Relaxed point defects in AsPO5 (C2/c)

Each is one defect in a periodic cell, named by the atoms that it adds and removes. Nearby atoms may have rearranged, and its site needn't be the most stable one. Unless it was free, the lattice is the bulk crystal's, which may come from another functional.

One O vacancy (As12O59P12, charge +2), loosely relaxed in r2SCAN+rVV10:
83
Lattice="6.3376 -7.8214 0.0628 2.7473 7.8214 -5.9063 3.5903 7.8214 5.9691" pbc="T T T"
P 7.898 1.9 -4.99
P 5.258 5.286 -4.398
O 7.406 2.233 -3.594
O 4.302 6.192 -3.584
O 6.035 4.394 -3.433
As 7.741 3.901 -2.868
As 4.791 7.794 -2.83
O 6.263 -0.431 -2.381
O 3.076 3.489 -2.361
O 9.46 3.462 -2.402
O 6.406 7.395 -2.313
O 8.008 -2.232 -2.173
O 4.805 1.674 -2.249
O 8.048 5.544 -2.171
O 4.847 9.504 -2.225
O 3.721 7.255 -1.576
O 3.85 -0.67 -1.454
O 6.947 -4.542 -1.388
P 7.04 -1.307 -1.425
P 3.838 2.546 -1.435
P 10.193 2.58 -1.389
O 7.028 3.198 -1.422
P 7.043 6.36 -1.357
O 10.167 7.031 -1.417
O 7.029 11.067 -1.399
O 8.965 9.245 -0.799
O 2.813 1.66 -0.694
O 5.967 5.489 -0.725
O 6.025 13.396 -0.654
O 6.067 -2.211 -0.611
O 9.164 1.713 -0.646
O 1.422 -0.46 -0.479
O 4.613 11.267 -0.459
O 7.8 -0.455 -0.409
O 4.62 3.367 -0.407
O 7.75 7.15 -0.279
O 4.41 -4.891 -0.129
As 3.136 0.009 0.006
As 6.632 -3.752 0.134
As 9.498 0.086 0.089
As 6.346 3.848 0.075
As 9.45 7.67 0.07
As 6.341 11.754 0.074
O 1.947 4.368 0.495
O 4.893 8.385 0.468
O 4.838 0.522 0.558
O 8.068 4.382 0.557
O 11.195 8.31 0.554
O 8.073 12.239 0.596
O 3.581 6.232 0.709
O 6.613 -5.513 0.755
O 3.497 -1.62 0.761
O 6.681 2.217 0.805
O 9.864 6.102 0.842
O 6.668 10.108 0.813
O 5.661 -3.229 1.491
O 2.4 0.694 1.536
P 5.657 1.34 1.545
P 2.636 5.33 1.501
O 8.847 8.469 1.54
P 5.657 9.198 1.528
O 8.839 0.701 1.593
O 5.722 4.567 1.57
P 8.823 5.23 1.584
O 5.664 12.43 1.553
O 7.87 -1.68 2.243
O 7.851 6.138 2.346
O 4.673 10.064 2.339
O 4.727 2.247 2.371
O 6.404 0.382 2.47
O 3.322 4.433 2.504
O 6.393 8.243 2.459
O 9.568 4.329 2.558
As 8.12 -0.05 3.029
As 8.116 7.82 3.026
As 5.006 3.933 3.053
As 11.298 3.922 3.073
O 3.508 7.33 3.499
O 6.734 3.501 3.722
O 8.363 1.602 3.792
O 5.302 5.588 3.757
P 7.268 2.36 4.537
P 4.277 6.464 4.498

One O vacancy (As12O59P12, charge +1, atomic moments summing to 0.8 μB), loosely relaxed in r2SCAN+rVV10:
83
Lattice="6.3376 -7.8214 0.0628 2.7473 7.8214 -5.9063 3.5903 7.8214 5.9691" pbc="T T T"
P 7.911 1.88 -4.984
P 5.264 5.253 -4.423
O 7.461 2.216 -3.578
O 4.291 6.084 -3.604
O 6.043 4.306 -3.5
As 1.399 3.944 -2.951
As 7.733 3.921 -2.861
As 4.547 7.851 -2.933
O 6.275 -0.444 -2.395
O 3.111 3.515 -2.367
O 4.839 1.684 -2.279
O 9.439 3.548 -2.321
O 6.231 7.41 -2.31
O 8.021 -2.219 -2.154
O 7.95 5.597 -2.227
O 4.857 9.596 -2.215
O 3.878 -0.689 -1.465
P 3.86 2.544 -1.458
O 6.97 -4.537 -1.39
P 7.038 -1.304 -1.407
P 10.2 2.612 -1.364
O 7.014 3.209 -1.423
P 6.934 6.414 -1.407
O 10.151 7.032 -1.423
O 3.755 7.171 -1.424
O 7.019 11.049 -1.401
O 2.835 1.634 -0.778
O 8.956 9.254 -0.805
O 5.938 5.485 -0.708
O 6.027 13.393 -0.654
O 6.057 -2.23 -0.624
O 9.176 1.715 -0.637
O 1.445 -0.475 -0.487
O 7.761 -0.453 -0.37
O 4.627 3.339 -0.398
O 4.607 11.286 -0.395
O 7.704 7.171 -0.327
O 4.414 -4.896 -0.113
As 3.181 -0.003 0.001
As 9.406 7.665 0.045
As 6.645 -3.758 0.134
As 9.509 0.074 0.105
As 6.345 3.867 0.072
As 6.351 11.752 0.078
O 4.924 0.523 0.494
O 1.956 4.376 0.498
O 11.18 8.303 0.543
O 4.899 8.396 0.515
O 8.096 12.209 0.534
O 8.067 4.387 0.558
O 6.625 -5.529 0.733
O 3.514 -1.658 0.741
O 6.71 2.246 0.822
O 9.85 6.108 0.82
O 3.593 6.231 0.817
O 6.682 10.115 0.834
O 5.691 -3.242 1.496
O 2.563 0.707 1.471
P 5.681 1.342 1.526
P 2.628 5.317 1.538
O 8.838 8.464 1.523
P 5.669 9.208 1.548
O 8.839 0.704 1.604
O 5.709 4.56 1.577
P 8.825 5.233 1.576
O 5.687 12.445 1.561
O 7.854 -1.696 2.274
O 7.851 6.143 2.332
O 4.737 2.234 2.356
O 4.696 10.082 2.364
O 6.412 0.389 2.473
O 3.293 4.392 2.532
O 6.409 8.252 2.479
O 9.585 4.347 2.551
As 8.117 -0.053 3.03
As 8.13 7.822 3.023
As 4.989 3.915 3.053
O 3.501 7.339 3.521
O 6.735 3.505 3.732
O 5.286 5.58 3.742
O 8.362 1.602 3.804
P 7.271 2.366 4.548
P 4.281 6.461 4.503

One As vacancy (As11O60P12, charge -5), loosely relaxed in r2SCAN+rVV10:
83
Lattice="6.3376 -7.8214 0.0628 2.7473 7.8214 -5.9063 3.5903 7.8214 5.9691" pbc="T T T"
P 8.471 1.385 -4.422
P 5.226 5.272 -4.392
O 4.192 6.179 -3.695
O 7.444 2.188 -3.572
O 5.872 4.396 -3.356
O 9.105 0.406 -3.317
As 7.755 3.92 -2.987
As 4.624 0.005 -2.899
As 4.464 7.817 -2.945
As 7.669 -3.919 -2.793
O 6.32 -0.406 -2.465
O 3.214 3.424 -2.488
O 6.246 7.329 -2.392
O 9.496 3.454 -2.289
O 7.981 -2.187 -2.21
O 4.873 9.452 -2.185
O 4.896 1.643 -2.148
O 8.03 5.598 -1.999
O 7.073 -4.639 -1.478
O 3.809 -0.661 -1.469
P 3.861 2.549 -1.452
P 6.953 -1.385 -1.36
P 10.227 2.54 -1.367
O 7.029 3.258 -1.444
P 6.999 6.481 -1.368
O 3.874 7.108 -1.44
O 10.171 7.115 -1.395
O 7.038 11.057 -1.397
O 9.084 9.378 -0.754
O 2.863 1.655 -0.701
O 5.913 -2.078 -0.642
O 9.235 1.656 -0.599
O 5.96 5.59 -0.639
O 6.038 13.387 -0.634
O 1.449 -0.496 -0.454
O 4.369 -4.387 -0.416
O 7.811 -0.436 -0.434
O 4.617 3.409 -0.436
O 4.657 11.228 -0.431
O 7.701 7.379 -0.346
As 3.17 0 0.031
As 6.325 3.929 0.019
As 3.165 7.79 0.033
As 9.51 7.855 0.09
As 6.351 11.716 0.108
O 4.891 0.495 0.517
O 1.969 4.388 0.477
O 4.974 8.266 0.471
O 8.019 4.417 0.556
O 11.202 8.259 0.62
O 8.06 12.235 0.561
O 6.763 -5.744 0.766
O 3.476 -1.654 0.764
O 6.639 2.256 0.759
O 9.779 6.169 0.786
O 6.717 10.054 0.764
O 3.591 6.266 0.877
O 2.531 0.66 1.531
P 5.638 1.37 1.518
O 5.637 4.587 1.524
P 2.535 5.263 1.475
P 5.677 9.163 1.494
O 5.603 -3.182 1.604
O 8.843 0.707 1.581
P 8.788 5.284 1.554
O 8.802 8.535 1.564
O 5.647 12.387 1.57
O 4.646 10.046 2.124
O 4.612 2.253 2.249
O 7.863 -1.64 2.318
O 7.804 6.193 2.31
O 6.383 0.464 2.479
O 9.518 4.369 2.476
O 6.431 8.315 2.517
O 3.291 4.502 2.625
As 8.134 -0.001 3.046
As 4.964 3.91 3.016
O 6.637 3.319 3.405
O 3.548 7.357 3.552
O 8.404 1.638 3.777
O 5.318 5.567 3.783
P 4.292 6.451 4.514
P 7.395 2.559 4.555

One As vacancy (As11O60P12, charge -4, atomic moments summing to 0.8 μB), loosely relaxed in r2SCAN+rVV10:
83
Lattice="6.3376 -7.8214 0.0628 2.7473 7.8214 -5.9063 3.5903 7.8214 5.9691" pbc="T T T"
P 8.469 1.395 -4.427
P 5.233 5.271 -4.396
O 4.209 6.168 -3.674
O 7.434 2.203 -3.573
O 5.909 4.385 -3.378
O 9.107 0.411 -3.342
As 4.621 -0.001 -2.898
As 7.727 3.888 -2.941
As 4.466 7.824 -2.946
As 7.692 -3.891 -2.834
O 3.181 3.436 -2.469
O 6.317 -0.408 -2.441
O 6.246 7.344 -2.391
O 9.465 3.466 -2.282
O 7.988 -2.199 -2.211
O 4.88 1.654 -2.17
O 4.854 9.469 -2.198
O 8.005 5.581 -2.1
O 7.039 -4.595 -1.47
O 3.824 -0.668 -1.461
P 6.955 -1.394 -1.355
P 10.21 2.545 -1.365
P 3.854 2.55 -1.449
O 7.018 3.236 -1.427
P 6.996 6.465 -1.397
O 3.873 7.129 -1.436
O 10.178 7.102 -1.398
O 7.032 11.052 -1.398
O 9.072 9.361 -0.755
O 5.939 -2.152 -0.656
O 2.853 1.652 -0.709
O 5.969 5.567 -0.668
O 9.213 1.658 -0.608
O 6.037 13.386 -0.645
O 1.451 -0.498 -0.456
O 4.35 -4.405 -0.385
O 7.805 -0.453 -0.427
O 4.615 3.407 -0.438
O 7.729 7.32 -0.37
O 4.645 11.226 -0.426
As 3.171 0.001 0.03
As 6.322 3.92 0.036
As 9.496 -0.019 0.102
As 9.518 7.842 0.084
As 6.353 11.723 0.093
O 1.989 4.404 0.449
O 4.89 0.498 0.52
O 8.03 4.421 0.547
O 4.949 8.322 0.491
O 11.21 8.276 0.614
O 8.063 12.234 0.564
O 6.737 -5.665 0.783
O 3.487 -1.65 0.772
O 6.642 2.257 0.771
O 9.8 6.167 0.794
O 6.708 10.074 0.79
O 3.605 6.284 0.879
O 2.515 0.666 1.521
P 5.636 1.37 1.525
O 5.644 4.594 1.525
P 2.548 5.271 1.462
P 5.68 9.178 1.521
O 5.636 -3.226 1.604
O 8.837 0.72 1.585
P 8.803 5.279 1.551
O 8.803 8.516 1.559
O 5.656 12.405 1.555
O 4.669 10.06 2.219
O 7.864 -1.639 2.3
O 4.611 2.257 2.252
O 7.822 6.177 2.32
O 6.381 0.461 2.484
O 9.545 4.356 2.467
O 6.431 8.3 2.515
O 3.293 4.502 2.612
As 8.135 -0.001 3.047
As 4.965 3.911 3.016
O 6.637 3.321 3.42
O 3.55 7.36 3.547
O 8.404 1.638 3.795
O 5.32 5.564 3.78
P 4.295 6.451 4.506
P 7.382 2.551 4.569

One P vacancy (As12O60P11, charge -5), loosely relaxed in r2SCAN+rVV10:
83
Lattice="6.3376 -7.8214 0.0628 2.7473 7.8214 -5.9063 3.5903 7.8214 5.9691" pbc="T T T"
P 5.158 5.323 -4.384
O 4.102 6.221 -3.761
O 7.235 2.35 -3.664
O 5.849 4.526 -3.336
O 9.138 0.613 -3.117
As 7.687 3.762 -3.001
As 4.322 7.895 -2.963
As 7.706 -3.887 -2.88
As 4.596 0.008 -2.913
O 3.146 3.435 -2.468
O 6.275 -0.476 -2.361
O 6.245 7.27 -2.438
O 9.489 3.471 -2.29
O 8.048 -2.213 -2.21
O 4.874 1.662 -2.164
O 7.98 5.464 -2.157
O 4.978 9.478 -2.088
O 7.065 -4.587 -1.458
O 10.065 7.053 -1.521
P 7.037 -1.388 -1.39
O 3.843 -0.661 -1.446
P 10.236 2.531 -1.396
P 3.855 2.556 -1.447
O 6.986 3.214 -1.363
P 7.034 6.437 -1.45
O 7.022 11.062 -1.409
O 3.977 7.061 -1.337
O 6.07 -2.299 -0.678
O 2.834 1.657 -0.743
O 9.094 9.475 -0.718
O 6.002 13.392 -0.67
O 6.029 5.577 -0.609
O 4.578 -4.357 -0.541
O 1.427 -0.461 -0.509
O 9.268 1.669 -0.547
O 7.811 -0.499 -0.408
O 4.565 3.42 -0.414
O 7.804 7.288 -0.447
O 4.635 11.253 -0.412
As 3.131 0.019 0.042
As 6.342 3.929 0.05
As 3.219 7.805 0.022
As 9.698 7.844 0.105
As 6.329 11.733 0.065
As 6.352 -4.102 0.187
O 1.897 4.501 0.391
O 11.236 8.298 0.402
O 4.888 0.518 0.49
O 8.045 12.24 0.541
O 8.052 4.347 0.644
O 4.957 8.294 0.58
O 3.431 -1.651 0.72
O 6.816 -5.523 0.81
O 6.641 2.26 0.844
O 9.818 6.093 0.81
O 6.692 10.089 0.807
O 3.611 6.227 0.893
O 5.67 -3.144 1.527
O 2.536 0.692 1.515
P 5.628 1.353 1.526
O 5.631 4.578 1.546
P 2.554 5.279 1.475
P 5.685 9.193 1.549
O 5.656 12.413 1.545
O 8.828 0.655 1.571
P 8.817 5.266 1.579
O 8.766 8.458 1.559
O 4.664 10.092 2.242
O 7.854 -1.676 2.263
O 4.638 2.234 2.306
O 6.364 0.407 2.448
O 7.823 6.15 2.353
O 3.246 4.385 2.521
O 9.559 4.378 2.574
O 6.411 8.336 2.576
As 8.092 -0.033 3.036
As 4.969 3.901 3.027
O 6.669 3.445 3.513
O 3.509 7.354 3.507
O 8.368 1.658 3.692
O 5.252 5.581 3.748
P 7.408 2.527 4.537
P 4.248 6.48 4.502

One P vacancy (As12O60P11, charge -4, atomic moments summing to 0.9 μB), loosely relaxed in r2SCAN+rVV10:
83
Lattice="6.3376 -7.8214 0.0628 2.7473 7.8214 -5.9063 3.5903 7.8214 5.9691" pbc="T T T"
P 5.192 5.282 -4.389
O 7.483 2.41 -3.78
O 4.163 6.15 -3.695
O 5.931 4.439 -3.389
O 9.131 0.529 -3.144
As 7.758 3.876 -2.973
As 4.325 7.865 -2.953
As 7.697 -3.906 -2.865
As 4.581 -0.007 -2.924
O 6.282 -0.467 -2.379
O 3.119 3.432 -2.446
O 6.253 7.277 -2.436
O 9.506 3.5 -2.289
O 8.045 -2.24 -2.19
O 4.868 1.66 -2.178
O 8.011 5.509 -2.129
O 4.958 9.48 -2.114
O 10.049 7.072 -1.518
O 7.036 -4.583 -1.405
P 7.046 -1.367 -1.412
O 3.849 -0.673 -1.449
P 3.853 2.545 -1.447
P 10.238 2.533 -1.393
O 7.017 3.22 -1.425
P 7.032 6.465 -1.426
O 7.019 11.058 -1.414
O 3.993 7.063 -1.322
O 6.049 -2.265 -0.699
O 2.835 1.656 -0.725
O 9.109 9.492 -0.694
O 6.004 13.382 -0.662
O 9.253 1.667 -0.57
O 6.035 5.554 -0.634
O 4.559 -4.309 -0.547
O 1.431 -0.475 -0.511
O 7.809 -0.498 -0.413
O 4.586 3.423 -0.443
O 7.789 7.306 -0.414
O 4.633 11.238 -0.401
As 3.135 -0.001 0.04
As 6.351 3.913 0.028
As 3.216 7.808 0.024
As 6.296 -3.961 0.15
As 9.707 7.845 0.112
As 6.329 11.726 0.069
O 11.247 8.278 0.413
O 8.158 -3.365 0.502
O 4.885 0.501 0.49
O 8.055 4.327 0.63
O 4.935 8.294 0.605
O 8.053 12.211 0.551
O 3.441 -1.668 0.718
O 6.636 2.249 0.783
O 9.815 6.08 0.802
O 6.679 10.08 0.818
O 6.579 -5.424 0.939
O 3.566 6.195 0.858
O 5.664 -3.031 1.53
O 2.509 0.672 1.505
P 5.629 1.355 1.508
O 5.634 4.569 1.527
P 2.522 5.269 1.489
O 8.827 0.656 1.572
P 8.82 5.248 1.572
O 8.789 8.467 1.571
P 5.678 9.188 1.566
O 5.652 12.398 1.557
O 7.845 -1.668 2.279
O 4.639 2.238 2.283
O 7.827 6.134 2.347
O 4.662 10.076 2.297
O 6.379 0.433 2.441
O 3.236 4.37 2.508
O 9.56 4.36 2.579
O 6.411 8.318 2.578
As 8.094 -0.018 3.047
As 4.967 3.899 3.015
O 6.667 3.438 3.498
O 3.501 7.348 3.511
O 8.382 1.672 3.71
O 5.245 5.575 3.734
P 7.407 2.542 4.535
P 4.245 6.468 4.501

One interstitial O atom (As12O61P12, charge -2), loosely relaxed in r2SCAN+rVV10:
85
Lattice="6.3376 -7.8214 0.0628 2.7473 7.8214 -5.9063 3.5903 7.8214 5.9691" pbc="T T T"
P 5.243 5.267 -4.389
P 8.391 1.346 -4.347
O 4.246 6.198 -3.687
O 7.381 2.229 -3.598
O 9.16 0.434 -3.414
O 6.041 4.452 -3.377
As 4.544 7.835 -2.874
As 7.79 3.845 -2.809
O 6.182 -0.448 -2.37
O 6.304 7.295 -2.411
O 4.781 1.734 -2.264
O 9.4 3.302 -2.255
O 3.099 3.604 -2.316
O 7.913 -2.249 -2.208
O 8.073 5.523 -2.097
O 4.89 9.416 -2.039
O 3.81 -0.595 -1.482
O 3.839 7.014 -1.484
O 6.983 -4.563 -1.366
P 6.924 -1.367 -1.423
P 3.844 2.616 -1.434
O 6.965 3.198 -1.396
P 7.047 6.432 -1.405
O 10.215 7.118 -1.373
O 7.214 11.111 -1.391
P 10.257 2.516 -1.085
O 4.817 11.686 -1.051
O 9.044 1.436 -0.87
O 2.866 1.73 -0.654
O 9.189 9.448 -0.688
O 5.944 -2.279 -0.647
O 1.461 -0.303 -0.566
O 6.037 5.554 -0.649
O 6.191 13.522 -0.507
O 4.585 -4.436 -0.41
O 7.715 -0.585 -0.385
O 4.631 3.428 -0.4
O 7.792 7.331 -0.419
As 9.47 -0.065 0.042
As 3.158 0.049 0.033
As 6.29 11.758 0.002
As 6.313 -3.916 0.102
As 6.349 3.906 0.077
As 9.515 7.814 0.092
O 4.906 0.492 0.546
O 4.224 10.176 0.455
O 8.033 -3.507 0.645
O 8.078 4.391 0.561
O 11.233 8.304 0.602
O 3.448 -1.65 0.688
O 3.409 6.08 0.697
O 4.858 7.974 0.656
O 6.593 10.076 0.692
O 8.06 12.143 0.683
O 6.635 -5.577 0.811
O 6.676 2.254 0.824
O 9.826 6.16 0.839
P 5.398 9.28 1.335
P 2.47 5.224 1.527
O 5.566 12.356 1.519
O 5.663 -3.256 1.596
O 8.77 0.622 1.551
O 2.51 0.71 1.55
P 5.662 1.359 1.553
O 5.688 4.615 1.551
P 8.812 5.271 1.583
O 8.86 8.526 1.551
O 4.681 2.264 2.303
O 7.805 6.168 2.307
O 6.38 8.305 2.331
O 7.821 -1.71 2.364
O 6.391 0.448 2.538
O 3.29 4.375 2.486
O 9.523 4.345 2.562
O 4.804 9.966 2.626
As 7.971 7.905 2.948
As 8.142 -0.031 3.042
As 5.011 3.938 3.02
As 11.278 3.88 3.096
O 6.771 3.436 3.498
O 3.525 7.312 3.47
O 5.325 5.619 3.744
O 8.47 1.631 3.776
P 7.464 2.531 4.514
P 4.337 6.524 4.492

One interstitial O atom (As12O61P12, charge -1, atomic moments summing to 0.9 μB), loosely relaxed in r2SCAN+rVV10:
85
Lattice="6.3376 -7.8214 0.0628 2.7473 7.8214 -5.9063 3.5903 7.8214 5.9691" pbc="T T T"
P 5.222 5.265 -4.372
P 8.394 1.347 -4.347
O 4.23 6.186 -3.661
O 7.379 2.238 -3.612
O 9.152 0.423 -3.414
O 6.013 4.431 -3.365
As 4.551 0.023 -2.915
As 7.733 3.884 -2.856
As 4.535 7.834 -2.858
O 6.278 -0.451 -2.355
O 3.102 3.467 -2.426
O 6.295 7.337 -2.388
O 9.372 3.334 -2.35
O 7.969 -2.287 -2.212
O 4.853 1.694 -2.21
O 8.05 5.551 -2.137
O 4.833 9.431 -2.036
O 7.026 -4.613 -1.389
P 6.979 -1.425 -1.413
O 3.876 -0.628 -1.426
P 3.861 2.583 -1.442
O 7.003 3.228 -1.386
P 7.042 6.448 -1.403
O 3.867 7 -1.443
O 10.219 7.114 -1.369
O 7.248 11.094 -1.366
P 10.111 2.544 -1.212
O 4.877 11.61 -1.041
O 9.002 1.345 -0.925
O 5.955 -2.327 -0.707
O 6.019 5.573 -0.662
O 9.197 9.446 -0.67
O 1.487 -0.321 -0.563
O 2.887 1.707 -0.649
O 6.196 13.512 -0.51
O 4.608 -4.45 -0.427
O 4.612 3.467 -0.448
O 7.795 7.325 -0.401
O 7.732 -0.676 -0.332
As 9.45 -0.081 0.048
As 6.329 11.76 0.002
As 6.331 -3.942 0.083
As 3.176 0.037 0.062
As 6.33 3.93 0.071
As 9.524 7.81 0.097
O 9.958 2.854 0.306
O 8.057 -3.467 0.619
O 4.911 0.479 0.58
O 8.01 4.485 0.581
O 4.837 8.217 0.596
O 11.236 8.305 0.604
O 3.438 -1.668 0.715
O 6.511 10.051 0.679
O 8.049 12.114 0.713
O 6.652 -5.582 0.814
O 6.662 2.271 0.808
O 3.476 6.12 0.775
O 9.835 6.162 0.859
O 8.784 0.638 1.542
P 2.489 5.234 1.539
P 5.612 9.14 1.523
O 5.548 12.332 1.491
O 5.647 -3.248 1.553
O 2.501 0.7 1.56
P 5.67 1.371 1.562
O 5.661 4.619 1.55
P 8.816 5.275 1.595
O 8.845 8.509 1.574
O 4.678 2.267 2.312
O 7.829 -1.702 2.369
O 7.849 6.174 2.382
O 4.697 9.972 2.437
O 6.414 0.469 2.543
O 3.279 4.366 2.511
O 6.446 8.269 2.467
O 9.531 4.343 2.571
As 8.149 -0.029 3.046
As 5.015 3.931 3.027
As 11.273 3.86 3.071
O 6.774 3.424 3.493
O 3.545 7.323 3.477
O 5.335 5.61 3.747
O 8.479 1.624 3.773
P 7.468 2.519 4.51
P 4.349 6.519 4.495

One interstitial As atom (As13O60P12, charge +5), loosely relaxed in r2SCAN+rVV10:
85
Lattice="6.3376 -7.8214 0.0628 2.7473 7.8214 -5.9063 3.5903 7.8214 5.9691" pbc="T T T"
P 8.466 1.173 -4.411
P 5.455 5.19 -4.325
O 7.5 2.025 -3.554
O 9.221 0.222 -3.521
O 4.526 6.112 -3.545
O 6.066 4.111 -3.401
As 4.592 7.822 -2.914
As 7.666 3.576 -2.768
O 3.115 3.627 -2.459
O 7.974 5.723 -2.472
O 6.168 -0.472 -2.324
O 4.784 1.728 -2.266
O 6.295 7.56 -2.288
O 4.764 9.539 -2.304
O 9.383 3.515 -2.246
O 7.908 -2.233 -2.012
O 10.156 7.223 -1.559
O 6.968 -4.579 -1.544
O 3.733 -0.646 -1.455
P 3.847 2.684 -1.519
P 7.027 6.557 -1.435
O 3.873 7.153 -1.445
O 7.071 11.084 -1.394
P 7.021 -1.204 -1.334
P 10.223 2.579 -1.329
O 7.016 3.085 -1.281
O 2.708 1.839 -0.839
O 6.128 5.512 -0.8
O 9.217 9.499 -0.651
O 6.05 13.422 -0.692
O 7.805 -0.259 -0.456
O 9.241 1.708 -0.534
O 4.614 3.468 -0.451
O 4.674 11.296 -0.459
O 4.664 -4.353 -0.379
O 1.455 -0.506 -0.365
O 7.852 7.309 -0.425
O 6.123 -2.004 -0.216
As 3.057 0.279 -0.13
As 6.453 -4.152 0.004
As 3.205 7.852 0.022
As 6.347 3.919 0.128
As 9.518 7.847 0.1
As 6.379 11.78 0.068
O 4.774 0.778 0.213
O 1.784 4.201 0.442
O 11.269 8.265 0.485
O 8.278 12.349 0.522
O 8.059 4.409 0.57
O 4.896 8.322 0.564
O 9.838 6.181 0.73
O 6.724 -5.707 0.782
O 3.375 6.175 0.752
O 6.706 10.137 0.791
O 6.65 2.247 0.922
O 3.937 -1.695 1.094
P 5.478 1.403 1.403
P 2.44 5.175 1.433
O 2.61 0.671 1.501
O 5.61 4.638 1.54
P 8.826 5.325 1.536
P 5.67 9.247 1.515
O 5.732 12.559 1.518
O 5.743 -3.48 1.594
O 8.743 0.67 1.626
O 8.872 8.531 1.575
As 5.75 -1.672 1.664
O 7.589 -1.781 2.123
O 5.992 0.067 2.119
O 4.672 10.17 2.233
O 7.821 6.215 2.287
O 4.662 2.224 2.384
O 3.182 4.442 2.529
O 9.612 4.472 2.528
O 6.391 8.334 2.499
As 4.985 3.946 3.041
As 11.325 4.012 2.999
As 8.076 7.869 3.017
As 8.457 0.178 3.228
O 3.702 7.417 3.529
O 6.722 3.527 3.57
O 5.336 5.597 3.732
O 8.498 1.817 3.784
P 4.373 6.439 4.541
P 7.435 2.642 4.566

One interstitial As atom (As13O60P12, charge +3), loosely relaxed in r2SCAN+rVV10:
85
Lattice="6.3376 -7.8214 0.0628 2.7473 7.8214 -5.9063 3.5903 7.8214 5.9691" pbc="T T T"
P 8.417 1.38 -4.377
P 5.265 5.269 -4.43
O 4.243 6.17 -3.713
O 7.416 2.261 -3.605
O 9.175 0.48 -3.399
O 5.998 4.395 -3.409
As 4.573 7.81 -3.004
As 4.564 0.05 -2.905
As 7.707 3.92 -2.91
As 1.458 3.974 -2.919
O 3.127 3.431 -2.454
O 6.296 -0.447 -2.388
O 9.433 3.393 -2.361
O 6.302 7.361 -2.443
O 8.064 -2.218 -2.169
O 4.893 1.684 -2.181
O 8.043 5.559 -2.162
O 4.85 9.427 -2.165
O 7.021 -4.602 -1.47
O 3.876 -0.676 -1.459
O 3.894 7.067 -1.537
P 7.036 -1.35 -1.415
P 3.863 2.542 -1.442
P 10.245 2.567 -1.399
O 7.042 3.234 -1.381
P 7.051 6.491 -1.443
O 7.042 11.038 -1.423
O 10.171 7.083 -1.31
O 6.052 -2.258 -0.669
O 2.858 1.656 -0.712
O 6.008 5.618 -0.693
O 9.203 9.457 -0.711
O 6.037 13.38 -0.657
O 4.647 -4.438 -0.466
O 1.456 -0.476 -0.508
O 9.273 1.672 -0.474
O 4.63 11.275 -0.462
O 7.84 -0.486 -0.418
O 4.602 3.432 -0.429
O 7.79 7.352 -0.418
As 3.267 7.644 -0.069
As 3.182 -0.007 0.004
As 6.275 4 -0.002
As 6.363 -3.921 0.054
As 9.501 7.865 0.138
As 6.385 11.735 0.059
O 8.095 -3.453 0.515
O 4.94 0.502 0.502
O 4.928 8.201 0.542
O 8.084 4.461 0.587
O 11.233 8.361 0.571
O 8.104 12.184 0.561
O 3.52 -1.655 0.732
O 6.684 -5.559 0.776
O 3.528 6.097 0.763
O 6.643 10.058 0.761
O 6.762 2.216 0.871
O 9.861 6.244 0.879
O 5.685 -3.23 1.53
O 2.527 0.712 1.477
As 8.814 2.363 1.537
O 5.676 4.583 1.528
P 2.509 5.18 1.486
P 5.673 9.138 1.499
O 5.666 12.408 1.535
O 8.849 0.53 1.567
P 5.678 1.289 1.56
P 8.824 5.381 1.585
O 8.813 8.576 1.58
O 4.589 10.056 2.188
O 7.853 -1.749 2.329
O 4.736 2.213 2.324
O 7.803 6.238 2.314
O 6.429 0.335 2.494
O 3.251 4.281 2.452
O 9.573 4.442 2.554
O 6.399 8.348 2.564
As 4.974 3.902 3.014
As 8.081 -0.184 3.136
O 6.721 3.512 3.539
O 3.483 7.364 3.533
O 8.375 1.693 3.575
O 5.245 5.584 3.678
P 7.43 2.585 4.513
P 4.283 6.455 4.497

One interstitial As atom (As13O60P12, charge +2, atomic moments summing to 0.9 μB), loosely relaxed in r2SCAN+rVV10:
85
Lattice="6.3376 -7.8214 0.0628 2.7473 7.8214 -5.9063 3.5903 7.8214 5.9691" pbc="T T T"
P 5.28 5.279 -4.457
P 8.398 1.377 -4.364
O 4.233 6.195 -3.82
O 7.408 2.272 -3.596
O 9.157 0.483 -3.382
O 5.995 4.432 -3.402
As 4.558 7.806 -3.016
As 4.564 0.05 -2.903
As 1.435 3.943 -2.94
As 7.714 3.941 -2.915
O 3.126 3.425 -2.451
O 6.307 7.372 -2.459
O 6.276 -0.494 -2.437
O 9.458 3.444 -2.418
O 8.041 -2.258 -2.169
O 4.92 1.683 -2.16
O 8.046 5.579 -2.168
O 4.768 9.408 -2.094
O 3.939 6.917 -1.632
O 7.02 -4.629 -1.47
P 7.051 6.508 -1.45
P 6.997 -1.388 -1.432
O 3.895 -0.666 -1.448
P 3.879 2.551 -1.445
P 10.217 2.644 -1.378
O 7.039 3.26 -1.395
O 7.063 11.034 -1.418
O 10.176 7.076 -1.303
O 6.001 -2.309 -0.712
O 2.884 1.674 -0.69
O 6.02 5.632 -0.689
O 9.175 9.464 -0.668
O 6.091 13.402 -0.627
O 1.486 -0.444 -0.53
O 4.674 11.359 -0.508
O 4.611 -4.43 -0.439
O 7.769 -0.542 -0.435
O 9.195 1.919 -0.426
O 4.613 3.456 -0.441
O 7.787 7.366 -0.428
As 3.316 7.494 -0.128
As 6.335 -3.938 0.041
As 3.197 0.009 0.01
As 6.283 4.013 0
As 9.491 7.863 0.137
As 6.409 11.744 0.062
O 4.94 0.493 0.517
O 5.074 8.162 0.548
O 8.145 12.173 0.538
O 8.056 -3.486 0.559
O 8.075 4.469 0.578
O 11.218 8.344 0.601
O 3.545 -1.643 0.722
O 6.658 -5.573 0.774
O 6.736 2.213 0.838
O 3.539 5.973 0.753
O 6.688 10.09 0.776
O 9.839 6.24 0.872
As 8.799 2.309 1.396
O 5.658 -3.222 1.513
O 2.52 0.736 1.485
O 5.679 4.584 1.535
P 2.48 5.154 1.523
P 5.724 9.139 1.493
O 5.683 12.409 1.538
O 8.784 0.528 1.625
P 5.669 1.297 1.57
P 8.814 5.375 1.595
O 8.802 8.571 1.582
O 4.617 10.056 2.154
O 7.856 -1.729 2.343
O 4.706 2.237 2.29
O 7.78 6.239 2.304
O 6.396 0.385 2.548
O 3.231 4.276 2.509
O 9.576 4.462 2.56
O 6.434 8.411 2.628
As 4.981 3.897 3.02
As 8.095 -0.137 3.16
O 6.724 3.457 3.526
O 3.505 7.339 3.524
O 8.407 1.651 3.719
O 5.279 5.576 3.693
P 7.429 2.554 4.533
P 4.314 6.465 4.492
